Relaxed structures from a DFT study of the asymmetric 46.4° grain boundary (12 -11 5)/(16 -3 -5) (Σ29) in CsCl-type RhAl

They can include metastable forms and reference structures, such as a clean host or a free molecule. Learned potentials proposed many of the starting structures, and made any amorphous part.

A form of the boundary (185 Al and 185 Rh atoms), relaxed in r2SCAN:
370
Lattice="8.9356 0 -0.001 -3.9714 16.9076 -0.0014 1.3267 7.4524 33.1405" pbc="T T T"
Rh 2.978 1.485 0.104
Al 5.457 9.936 0.093
Rh 0 4.46 0.268
Al 2.481 12.913 0.254
Rh 5.956 7.437 0.436
Al -0.495 15.89 0.432
Al 0.494 1.953 0.637
Rh 2.976 10.401 0.614
Al 6.457 4.927 0.795
Rh -0.002 13.381 0.772
Rh -2.979 16.359 0.948
Al 3.478 7.905 0.961
Rh 6.95 2.416 1.146
Al 0.493 10.87 1.143
Rh 3.975 5.394 1.311
Al -2.48 13.847 1.301
Rh 0.994 8.375 1.482
Al 3.473 16.827 1.49
Rh -1.984 11.328 1.644
Al 4.469 2.886 1.675
Al 1.497 5.87 1.819
Rh 3.971 14.319 1.807
Al -1.494 8.837 2.022
Rh 0.989 17.296 2.01
Rh 1.988 3.354 2.188
Al 4.468 11.802 2.19
Rh -0.991 6.333 2.344
Al 1.494 14.796 2.333
Rh 4.957 9.307 2.534
Al 2.47 0.845 2.578
Al -0.497 3.812 2.729
Rh 1.985 12.262 2.682
Al 5.47 6.807 2.888
Rh -1 15.263 2.86
Rh 0 1.316 3.072
Al 2.48 9.769 3.109
Rh 5.965 4.274 3.227
Al -0.505 12.733 3.217
Rh 2.99 7.275 3.383
Al 5.478 15.741 3.372
Al 6.452 1.766 3.64
Rh -0.005 10.238 3.592
Rh 5.968 13.19 3.706
Al 3.485 4.755 3.771
Al 0.511 7.767 3.927
Rh 2.983 16.199 3.903
Rh 3.971 2.245 4.107
Al 6.441 10.689 4.139
Rh 0.999 5.237 4.22
Al 3.476 13.681 4.223
Rh 6.94 8.215 4.439
Al 0.491 16.671 4.492
Rh 3.976 11.172 4.625
Al 1.482 2.685 4.684
Rh 0.961 14.15 4.698
Al 7.446 5.707 4.785
Rh -1.998 17.134 5.025
Al 4.476 8.685 5.082
Rh 7.958 3.143 5.165
Al 1.473 11.604 5.194
Rh 4.971 6.167 5.283
Al -1.487 14.644 5.314
Rh 2.012 9.155 5.538
Rh -1.004 12.091 5.643
Al 5.451 3.591 5.726
Rh 4.969 15.087 5.698
Al 4.519 17.573 5.731
Al 2.548 6.719 5.794
Rh 2.977 4.119 6.138
Rh 2.052 18.036 6.069
Al -0.439 9.62 6.19
Rh -0.03 7.15 6.269
Al 5.385 12.53 6.261
Al 2.423 15.605 6.288
Rh 2.915 13.096 6.537
Al 3.564 1.638 6.636
Al 0.453 4.622 6.574
Rh 6.001 10.079 6.572
Rh -0.073 16.078 6.896
Al 6.413 7.614 6.96
Rh 6.908 5.028 7.102
Al 0.428 13.479 7.111
Rh 1.132 2.135 7.202
Al 3.611 10.614 7.261
Rh 3.973 8.113 7.56
Rh -2.089 13.946 7.593
Al 4.394 5.354 7.681
Rh 1.152 10.972 7.731
Al 7.662 2.535 7.813
Al -2.5 16.648 7.943
Rh 1.923 6.108 8
Al 4.323 14.766 7.966
Al -1.338 11.479 8.157
Rh 5.201 2.857 8.272
Al -0.591 6.49 8.571
Rh -1.035 8.973 8.6
Rh 1.857 14.878 8.56
Al 1.468 8.55 8.751
Al 1.109 4.151 9.021
Rh 3.799 17.07 9.037
Rh 3.647 12.678 9.072
Rh 5.863 6.568 9.212
Al -0.606 15.005 9.194
Al 3.008 2.185 9.276
Rh 5.535 10.62 9.327
Al 1.188 17.221 9.289
Al 1.208 12.714 9.629
Rh 7.613 4.331 9.706
Al 3.343 6.623 9.832
Rh 5.748 14.886 9.893
Al 3.106 10.497 10.048
Rh -3.326 19.012 10.119
Al 5.141 4.348 10.262
Rh -1.302 12.746 10.305
Al 5.223 8.529 10.518
Al 3.265 14.811 10.523
Rh 0.761 6.362 10.571
Rh -1.257 16.945 10.595
Al 3.115 18.976 10.649
Rh 0.672 10.51 10.713
Al 5.208 12.602 10.945
Rh 2.703 4.211 10.979
Al 7.212 6.349 11.234
Rh 0.739 14.747 11.226
Al 7.152 10.413 11.278
Al 5.151 16.852 11.259
Rh 0.696 18.953 11.345
Rh 2.654 8.423 11.354
Al 0.198 4.119 11.685
Rh 2.699 12.569 11.752
Rh 4.685 6.28 11.897
Al 0.151 8.365 11.934
Al -1.743 14.7 11.891
Rh 2.668 16.814 11.958
Al -1.803 18.904 12.148
Rh 4.67 10.413 12.191
Al 0.189 12.495 12.317
Rh 6.633 4.073 12.407
Al 2.205 6.184 12.586
Rh 4.676 14.639 12.593
Al 0.195 16.764 12.646
Rh 6.64 8.296 12.761
Al 2.137 10.374 12.86
Rh 4.644 18.824 12.891
Al 4.166 4.011 13.034
Rh 6.642 12.455 13.087
Rh 8.634 6.132 13.289
Al 2.195 14.573 13.255
Al 4.145 8.236 13.425
Rh -2.295 16.681 13.424
Al 2.15 18.77 13.524
Rh -0.332 10.304 13.568
Rh 1.669 3.967 13.794
Al 4.17 12.402 13.773
Al 6.147 6.068 13.968
Rh -0.302 14.513 13.962
Al 4.139 16.622 14.077
Rh 1.656 8.16 14.156
Al 6.129 10.257 14.287
Rh -0.318 18.719 14.259
Al 8.118 3.901 14.466
Rh 1.658 12.348 14.48
Al 6.15 14.446 14.646
Rh 3.661 6 14.668
Al 8.111 8.108 14.832
Rh 1.667 16.563 14.785
Rh 3.643 10.198 14.995
Al -2.811 18.653 14.972
Rh 5.629 3.841 15.177
Al -0.818 12.289 15.153
Al 1.173 5.947 15.37
Rh 3.653 14.395 15.355
Al -0.817 16.497 15.494
Rh 5.617 8.039 15.567
Al 1.148 10.137 15.68
Rh 3.637 18.593 15.678
Al 3.151 3.783 15.869
Rh 5.633 12.236 15.883
Al 1.172 14.336 16.042
Rh 7.615 5.883 16.066
Al 3.139 7.98 16.237
Rh 5.631 16.435 16.201
Rh 7.607 10.081 16.396
Al 1.155 18.535 16.368
Al 3.144 12.178 16.571
Rh 5.626 20.632 16.568
Rh -1.32 14.276 16.745
Al 5.132 5.821 16.773
Rh 0.656 7.921 16.941
Al 3.148 16.376 16.904
Al 5.115 10.02 17.1
Rh -1.328 18.474 17.076
Rh 0.655 12.121 17.259
Al 3.136 20.573 17.272
Rh 2.65 5.763 17.463
Al 5.139 14.219 17.461
Al 7.104 7.859 17.648
Rh 0.67 16.317 17.574
Rh 2.634 9.961 17.786
Al 5.115 18.41 17.771
Al 7.105 12.068 17.988
Rh 0.658 20.516 17.964
Rh 2.644 14.158 18.146
Al 9.099 5.704 18.169
Al -1.824 16.248 18.31
Rh 4.62 7.794 18.356
Al 0.137 9.911 18.496
Rh 2.626 18.356 18.473
Rh 4.629 12.008 18.662
Al -1.831 20.455 18.675
Rh 6.605 5.638 18.882
Al 0.158 14.099 18.854
Rh 4.631 16.196 18.985
Al 2.148 7.734 19.064
Rh 6.589 9.843 19.18
Al 0.141 18.289 19.174
Rh 4.618 20.39 19.347
Al 2.117 11.954 19.368
Al 4.137 5.587 19.617
Rh 6.619 14.052 19.574
Rh 8.582 7.676 19.718
Al 2.142 16.121 19.717
Al 4.092 9.784 19.886
Rh -2.346 18.225 19.852
Rh -0.355 11.902 20.055
Al 2.121 20.345 20.107
Rh 1.643 5.532 20.25
Al 4.151 13.982 20.281
Rh -0.353 16.06 20.381
Al 6.093 7.593 20.496
Rh 1.611 9.717 20.548
Al 4.082 18.172 20.556
Rh -0.345 20.284 20.734
Al 6.098 11.861 20.825
Al 8.09 5.453 20.994
Rh 1.617 13.943 20.95
Rh 3.619 7.543 21.184
Al 6.136 15.992 21.207
Rh 1.602 18.076 21.245
Al 8.03 9.657 21.25
Rh 3.588 11.787 21.39
Al 6.09 20.237 21.456
Rh 5.591 5.403 21.797
Rh 3.633 15.933 21.787
Al 1.136 7.505 21.882
Rh 5.548 9.61 21.915
Al -0.865 13.944 21.863
Al -0.925 18.007 21.908
Al 1.08 11.755 22.196
Rh 3.585 20.146 22.163
Rh 5.615 13.847 22.428
Al 3.172 5.38 22.492
Rh 7.544 7.412 22.546
Al 3.022 9.545 22.618
Al 1.064 15.827 22.623
Rh 5.526 17.994 22.571
Rh 7.589 11.611 22.837
Al 1.146 20.008 22.88
Rh 9.613 5.344 23.022
Al 3.181 13.86 23.093
Rh 0.539 9.47 23.248
Al 2.944 17.733 23.309
Rh -1.326 20.026 23.436
Al 5.079 11.642 23.512
Rh 0.752 13.736 23.815
Al 5.099 7.136 23.853
Al 6.893 9.352 23.947
Rh 0.425 17.788 23.929
Al 3.279 22.171 23.866
Rh 2.488 7.286 24.105
Rh 2.64 11.678 24.07
Al 5.178 20.205 24.12
Al 4.819 15.806 24.39
Rh 7.322 15.384 24.541
Rh 4.43 9.478 24.582
Al 6.878 17.867 24.57
Rh 1.086 21.499 24.87
Al 7.625 12.878 24.985
Rh 4.364 18.248 25.142
Al 8.787 7.708 25.199
Al 1.965 9.59 25.175
Al -1.375 21.822 25.328
Rh 5.135 13.384 25.411
Rh 8.376 10.41 25.549
Al 1.893 19.002 25.461
Rh 2.314 16.243 25.582
Al 2.676 13.742 25.881
Rh 5.155 22.222 25.94
Al 5.859 10.877 26.03
Rh -0.621 19.329 26.039
Rh 6.36 8.278 26.245
Al -0.126 16.742 26.181
Al 2.723 22.719 26.506
Rh 3.372 11.261 26.605
Rh 0.286 14.278 26.569
Al 5.834 19.735 26.567
Al 3.864 8.752 26.854
Al 0.902 11.826 26.881
Rh 6.317 17.206 26.872
Al 6.726 14.736 26.951
Rh 3.31 20.237 27.003
Rh 4.235 6.32 27.072
Al 3.74 17.637 27.347
Al 1.768 6.783 27.411
Rh 1.319 9.27 27.444
Al 0.836 20.765 27.416
Rh 7.291 12.265 27.498
Rh 4.275 15.201 27.604
Al 7.774 9.712 27.827
Al 4.814 12.753 27.947
Rh 1.316 18.19 27.859
Rh -1.671 21.214 27.977
Rh 8.285 7.222 28.116
Al 1.811 15.671 28.06
Rh 5.326 10.206 28.443
Al -1.159 18.649 28.357
Rh 2.311 13.185 28.516
Al 4.805 21.671 28.458
Al 5.796 7.685 28.649
Rh -0.653 16.142 28.702
Al 2.811 10.676 28.918
Rh 5.288 19.12 28.921
Al -0.154 13.667 29.003
Rh 2.316 22.111 29.034
Rh 3.304 8.158 29.238
Al 5.776 16.59 29.215
Rh 0.319 11.167 29.435
Al 2.802 19.601 29.371
Rh 6.292 14.119 29.549
Al -0.165 22.591 29.501
Al 0.809 8.615 29.769
Rh 3.297 17.082 29.758
Al 6.793 11.623 29.925
Rh 0.322 20.082 29.914
Al 3.807 14.587 30.032
Rh 6.288 23.04 30.07
Rh 7.287 9.094 30.282
Al 0.817 17.549 30.253
Al 6.784 20.544 30.412
Rh 4.302 12.094 30.459
Rh 1.33 15.05 30.608
Al 3.817 23.511 30.563
Al 4.793 9.56 30.808
Rh 7.278 18.024 30.798
Al 1.819 12.554 30.952
Rh 4.299 21.003 30.953
Rh 5.298 7.061 31.132
Al 7.781 15.52 31.12
Rh 2.316 10.037 31.335
Al 4.79 18.487 31.323
Rh 8.271 13.028 31.497
Al 1.818 21.47 31.466
Al 2.814 7.529 31.652
Rh 5.293 15.981 31.659
Al 8.767 10.51 31.84
Rh 2.312 18.962 31.831
Al 5.794 13.486 31.999
Rh -0.663 21.941 31.995
Rh 9.266 7.997 32.194
Al 2.809 16.451 32.18
Al -0.169 19.429 32.346
Rh 6.29 10.976 32.369
Rh 3.312 13.955 32.528
Al 5.793 22.404 32.504
Al 6.782 8.466 32.709
Rh 0.332 16.919 32.705
Al 3.806 11.444 32.888
Rh 6.287 19.896 32.874
Al 0.83 14.42 33.049
Rh 3.31 22.872 33.037

A form of the boundary (184 Al and 184 Rh atoms), relaxed in r2SCAN:
368
Lattice="8.9356 0 0.0057 -3.9714 16.9076 -0.0094 0.2694 -5.0012 33.0106" pbc="T T T"
Al 7.45 1.484 0.081
Rh 0.992 9.942 0.08
Al 4.47 4.459 0.271
Rh -1.991 12.915 0.258
Al 1.49 7.435 0.448
Rh 3.969 15.885 0.435
Rh 4.965 1.953 0.606
Al -1.489 10.407 0.609
Rh 1.988 4.929 0.789
Al 4.467 13.389 0.784
Rh -0.992 7.895 0.958
Al 1.488 16.353 0.969
Al 2.487 2.416 1.146
Rh 4.963 10.877 1.125
Al -0.494 5.4 1.318
Rh 1.985 13.854 1.302
Rh 2.981 -0.091 1.482
Al 5.461 8.365 1.491
Rh 0.006 2.89 1.648
Al 2.485 11.348 1.637
Rh 5.958 5.865 1.836
Al -0.505 14.316 1.851
Al 0.498 0.377 2.02
Rh 2.986 8.826 1.997
Al 6.46 3.364 2.177
Rh -0.008 11.816 2.155
Al 3.474 6.325 2.4
Rh -2.986 14.786 2.358
Rh 6.95 0.838 2.51
Al 0.495 9.297 2.528
Rh 3.972 3.828 2.699
Al -2.476 12.29 2.713
Rh 0.997 6.797 2.895
Al 3.472 15.246 2.931
Rh -1.984 9.76 3.034
Al 4.468 1.307 3.066
Al 1.515 4.316 3.222
Rh 3.98 12.756 3.201
Al -1.488 7.25 3.443
Rh 0.991 15.712 3.41
Rh 1.999 1.772 3.565
Al 4.471 10.238 3.575
Rh -0.978 4.768 3.736
Al 1.496 13.239 3.751
Rh 4.97 7.725 3.928
Rh 1.977 10.714 4.009
Al -1.5 16.164 3.963
Al -0.488 2.263 4.064
Al 5.471 5.239 4.331
Rh -1.008 13.688 4.268
Rh -0.001 -0.26 4.441
Al 2.475 8.162 4.497
Rh 5.944 2.722 4.55
Al -0.506 11.192 4.602
Rh 2.995 5.706 4.845
Al 5.472 14.158 4.925
Al 6.446 0.16 5.016
Rh 0.011 8.645 4.953
Rh 5.953 11.642 5.102
Al 3.501 3.215 5.17
Rh 3.004 14.622 5.366
Rh 3.983 0.63 5.488
Al 0.56 6.179 5.52
Rh 1.018 3.684 5.567
Al 6.425 9.063 5.552
Al 3.521 12.189 5.599
Rh 7.007 6.633 5.859
Rh 3.95 9.606 5.92
Al 0.575 15.077 6.028
Al 1.434 1.078 6.076
Rh 0.927 12.63 6.092
Al 7.437 4.212 6.175
Rh 7.89 1.649 6.359
Al 1.446 10.096 6.383
Rh -1.904 15.548 6.38
Al 4.602 7.134 6.497
Rh 4.919 4.627 6.737
Rh -1.071 10.486 6.912
Al -1.53 13.117 6.874
Al 5.404 2.006 6.955
Rh 2.172 7.6 7.022
Al 8.63 -0.828 7.093
Rh 2.909 2.456 7.43
Rh 4.969 13.574 7.406
Al -0.229 8.092 7.541
Al 5.333 10.83 7.458
Rh 6.176 -0.484 7.587
Al 2.482 5.129 7.675
Al 0.394 3.141 7.802
Rh 2.868 11.6 7.801
Rh -0.013 5.602 8.004
Al 3.672 -0.132 8.054
Rh 6.839 3.383 8.403
Rh 6.388 7.881 8.405
Al 0.366 11.877 8.396
Al 2.246 13.998 8.602
Al 2.158 9.576 8.84
Rh -0.374 1.152 8.922
Al 4.344 3.521 9.033
Al 4.021 7.546 9.138
Rh -2.159 11.882 9.053
Rh 1.576 -0.897 9.201
Al 6.18 5.573 9.417
Al 6.14 1.225 9.485
Rh -0.336 9.7 9.529
Rh 1.744 3.395 9.736
Al 4.285 11.962 9.671
Rh -0.216 13.948 9.717
Al 8.049 -1.049 9.844
Rh 1.619 7.485 9.93
Rh 3.649 1.251 10.141
Al 6.106 9.689 10.076
Al -2.773 13.903 10.337
Al -0.723 3.314 10.378
Al -0.861 7.394 10.41
Rh 1.746 11.748 10.4
Rh 3.664 5.422 10.475
Rh 5.638 -0.98 10.559
Al 1.209 1.101 10.778
Rh 3.67 9.595 10.851
Al -0.742 11.75 11.042
Rh 5.689 3.273 11.065
Al 1.124 5.352 11.081
Al 3.139 -1.004 11.224
Rh 3.645 13.811 11.191
Rh 5.635 7.437 11.25
Al 1.168 9.499 11.504
Rh 7.633 1.071 11.598
Al 3.192 3.193 11.737
Rh 5.651 11.659 11.736
Al 1.158 13.758 11.807
Rh -1.331 5.308 11.859
Rh 0.66 -1.085 12.034
Al 3.13 7.386 11.997
Al 5.138 1.005 12.165
Rh -1.325 9.47 12.237
Rh 0.678 3.14 12.443
Al 3.176 11.576 12.427
Al 5.129 5.251 12.528
Rh -1.325 13.695 12.576
Al 7.086 -1.129 12.7
Rh 0.646 7.306 12.714
Rh 2.646 0.961 12.934
Al 5.145 9.405 12.89
Al 7.133 3.07 13.114
Rh 0.675 11.52 13.123
Al 5.122 13.631 13.25
Rh 2.636 5.17 13.29
Rh 4.623 -1.192 13.416
Al -1.836 7.264 13.391
Al 0.171 0.9 13.615
Rh 2.635 9.354 13.642
Rh 4.64 3.01 13.808
Al -1.811 11.457 13.787
Al 0.145 5.114 13.95
Rh 2.631 13.562 13.997
Al 2.137 -1.249 14.118
Rh 4.628 7.203 14.113
Rh 6.602 0.847 14.333
Al 0.153 9.292 14.296
Al 2.152 2.949 14.502
Rh 4.633 11.399 14.505
Rh 6.596 5.048 14.695
Al 0.153 13.504 14.653
Rh 8.59 -1.31 14.834
Al 2.13 7.143 14.82
Al 4.128 0.786 15.002
Rh -2.333 9.238 15.021
Rh -0.34 2.891 15.207
Al 2.141 11.343 15.202
Al 4.121 4.989 15.363
Rh -2.332 13.441 15.377
Al 6.101 -1.367 15.531
Rh -0.345 7.084 15.519
Rh 1.638 0.729 15.725
Al 4.12 9.177 15.706
Al 6.108 2.83 15.902
Rh -0.344 11.282 15.892
Rh 1.632 4.929 16.086
Al 4.12 13.384 16.07
Rh 3.626 -1.429 16.224
Al 6.103 7.024 16.233
Al 8.082 0.669 16.411
Rh 1.628 9.121 16.421
Rh 3.626 2.772 16.588
Al -2.828 11.224 16.597
Al -0.849 4.869 16.776
Rh 1.629 13.322 16.784
Al 1.135 -1.491 16.939
Rh 3.622 6.964 16.923
Rh 5.599 0.611 17.116
Al -0.854 9.063 17.106
Al 1.135 2.716 17.303
Rh 3.617 11.164 17.283
Rh 5.6 4.809 17.489
Al -0.847 13.26 17.477
Rh 7.586 -1.548 17.632
Al 1.134 6.904 17.645
Al 3.113 0.55 17.806
Rh 5.594 9.002 17.801
Rh 7.587 2.655 17.988
Al 1.127 11.107 18.007
Al 3.125 4.75 18.188
Rh -3.336 13.203 18.174
Rh -1.342 6.845 18.313
Al 5.101 -1.612 18.355
Rh 0.622 0.494 18.503
Al 3.103 8.944 18.507
Al 5.101 2.601 18.712
Rh -1.347 11.046 18.675
Rh 0.627 4.69 18.896
Al 3.117 13.142 18.89
Rh 2.624 -1.669 19.012
Al 5.11 6.779 19.059
Al 7.066 0.436 19.221
Rh 0.615 8.883 19.2
Rh 2.62 2.539 19.366
Al 5.083 10.993 19.393
Al 7.091 4.629 19.617
Rh 0.632 13.085 19.593
Rh 2.618 6.723 19.719
Al 0.132 -1.738 19.759
Rh 4.58 0.373 19.885
Al -1.878 8.823 19.895
Al 0.11 2.488 20.118
Rh 2.609 10.932 20.074
Rh 4.609 4.587 20.295
Al -1.832 13.022 20.309
Rh 6.58 -1.802 20.433
Al 0.126 6.642 20.48
Al 2.078 0.317 20.581
Rh 4.577 8.753 20.566
Rh 6.58 2.422 20.771
Al 0.117 10.888 20.843
Al 2.124 4.507 21.012
Rh 4.594 12.978 20.975
Rh 6.585 6.585 21.15
Al 4.097 -1.865 21.201
Rh -0.397 0.234 21.272
Al 2.062 8.7 21.271
Rh -2.379 10.822 21.41
Al 4.086 2.394 21.505
Rh 1.609 -1.918 21.818
Rh -0.38 4.456 21.758
Al 2.116 12.897 21.785
Al 4.13 6.541 21.928
Rh -0.435 8.62 21.943
Al 5.996 0.143 21.967
Rh 1.584 2.298 22.158
Al 4.045 10.792 22.23
Rh -0.383 12.873 22.45
Rh 1.591 6.471 22.533
Rh 3.509 0.145 22.608
Al 6.115 4.499 22.599
Al 5.977 8.579 22.631
Al 8.028 -2.01 22.671
Al -0.852 2.204 22.932
Rh 1.605 10.642 22.868
Rh 3.636 4.408 23.079
Al -2.794 12.942 23.164
Rh 5.471 -2.055 23.292
Al 0.97 -0.069 23.337
Rh 3.51 8.498 23.273
Rh 5.59 2.193 23.479
Al -0.886 10.668 23.523
Al -0.925 6.32 23.591
Rh 3.679 12.79 23.807
Al 1.233 4.347 23.87
Rh 7.414 0.011 23.955
Al 0.91 8.372 23.976
Rh 5.629 10.741 24.087
Al 3.096 2.317 24.169
Al 3.009 -2.105 24.406
Al 4.888 0.016 24.613
Rh -1.133 4.012 24.603
Rh -1.585 8.51 24.606
Rh 5.268 6.291 25.004
Al 1.582 12.025 24.954
Rh 2.387 0.293 25.207
Al 4.861 8.752 25.206
Al 2.773 6.764 25.333
Rh -0.921 12.377 25.422
Al 5.484 3.801 25.467
Rh 0.285 -1.681 25.602
Al -0.078 1.063 25.551
Rh 2.345 9.437 25.579
Al -3.376 12.721 25.916
Rh 3.082 4.293 25.986
Al 6.785 -1.224 26.134
Rh 6.326 1.407 26.096
Al -0.15 9.887 26.053
Rh 0.336 7.266 26.271
Al 0.652 4.759 26.511
Rh 7.158 -3.655 26.628
Al 3.808 1.797 26.626
Rh -2.636 10.244 26.649
Al -2.182 7.681 26.833
Rh 4.328 -0.737 26.917
Al 3.82 10.815 26.932
Al 4.68 -3.184 26.98
Rh 1.305 2.287 27.089
Rh -1.752 5.26 27.15
Al 1.734 -0.296 27.41
Rh 4.236 8.209 27.441
Al -1.17 2.83 27.457
Al 4.695 5.714 27.488
Rh 1.271 11.263 27.52
Rh 2.25 -2.729 27.643
Al 1.754 8.678 27.839
Rh -0.698 0.251 27.907
Al -1.191 11.733 27.993
Al -0.217 -2.265 28.083
Rh 5.244 3.248 28.056
Rh 2.26 6.187 28.163
Al 5.76 0.701 28.407
Al 2.779 3.731 28.511
Rh -0.69 9.171 28.458
Rh 5.256 12.152 28.567
Rh 6.262 -1.795 28.741
Al -0.216 6.654 28.677
Al 5.742 9.63 28.944
Al 6.754 -4.271 29.046
Rh 3.278 1.179 28.999
Rh 0.284 4.168 29.081
Al 3.758 -1.346 29.257
Rh 6.233 7.125 29.272
Al 0.784 1.655 29.434
Rh 3.255 10.121 29.444
Rh 4.264 -3.819 29.598
Al 6.743 4.643 29.566
Rh 1.274 -0.863 29.807
Al 3.74 7.577 29.787
Al 0.786 10.586 29.942
Rh 7.239 2.133 29.975
Al 1.783 -3.353 30.077
Rh 4.257 5.096 30.113
Al 7.73 -0.397 30.295
Rh 1.282 8.065 30.309
Al 4.759 2.596 30.481
Rh -1.696 11.055 30.499
Al 1.78 5.568 30.609
Rh 8.24 -2.893 30.65
Al -1.206 8.529 30.831
Rh 5.262 0.077 30.854
Rh 2.269 3.067 31.012
Al 4.756 11.516 30.989
Al 5.759 -2.423 31.157
Rh -0.703 6.028 31.172
Al 2.77 0.545 31.372
Rh 5.248 9.003 31.361
Al -0.207 3.528 31.517
Rh 2.274 11.984 31.526
Rh 3.269 -1.961 31.707
Al 5.748 6.493 31.69
Rh 0.291 1.016 31.883
Al 2.767 9.477 31.863
Al 3.766 -4.46 32.039
Rh 6.247 3.998 32.05
Al 0.787 -1.496 32.224
Rh 3.267 6.964 32.22
Al 6.744 1.486 32.399
Rh 0.29 9.94 32.402
Rh 1.285 -3.992 32.574
Al 3.764 4.458 32.56
Al 0.784 7.434 32.737
Rh 7.246 -1.022 32.751
Rh 4.263 1.951 32.928
Al -2.195 10.409 32.927
